Relaxed surfaces of Fe3Ir (Fm-3m)

Miller indices refer to the conventional cell with roughly a = 5.9 Å. A slab's termination, or an adsorbate's site, needn't be the most stable one. Unless it was free, the lattice is the bulk crystal's, which may come from another functional.

A (110) slab with N added as an adsorbate (Fe30Ir10N, net moment 97.8 μB), relaxed in r2SCAN with the first 24 atoms held:
41
Lattice="4.1591 5.8818 0 -4.1591 5.8818 0 0 0 22.6381" pbc="T T F"
Fe 0 0 5.89
Fe -2.08 4.404 5.887
Fe 2.08 4.404 5.887
Fe 0 5.882 5.89
Fe -2.08 7.36 5.887
Fe 2.08 7.36 5.887
Ir 0 2.941 5.998
Ir 0 8.823 5.998
Fe 0 1.462 7.994
Fe -2.08 2.941 8.001
Fe 2.08 2.941 8.001
Fe 0 4.419 7.994
Ir -2.08 5.882 7.962
Ir 2.08 5.882 7.962
Fe 0 7.344 7.994
Fe 0 10.301 7.994
Fe 0 0 10.069
Ir 0 2.941 10.069
Fe -2.08 4.412 10.069
Fe 2.08 4.412 10.069
Fe 0 5.882 10.069
Fe -2.08 7.352 10.069
Fe 2.08 7.352 10.069
Ir 0 8.823 10.069
Fe 2.079 2.959 12.127
Ir -2.08 5.882 12.133
Fe 2.079 8.804 12.127
Fe 0.008 1.454 12.151
Fe -0.009 4.428 12.151
Ir 2.08 5.882 12.187
Fe -0.009 7.336 12.151
Fe 0.008 10.309 12.151
Ir -0.001 2.941 14.128
Ir -0.001 8.822 14.128
Fe -2.08 4.281 14.263
Fe 2.079 4.45 14.262
Fe -4.029 5.882 14.336
Fe -0.132 5.882 14.337
Fe 2.079 7.314 14.262
Fe -2.08 7.483 14.263
N -2.081 5.882 15.115
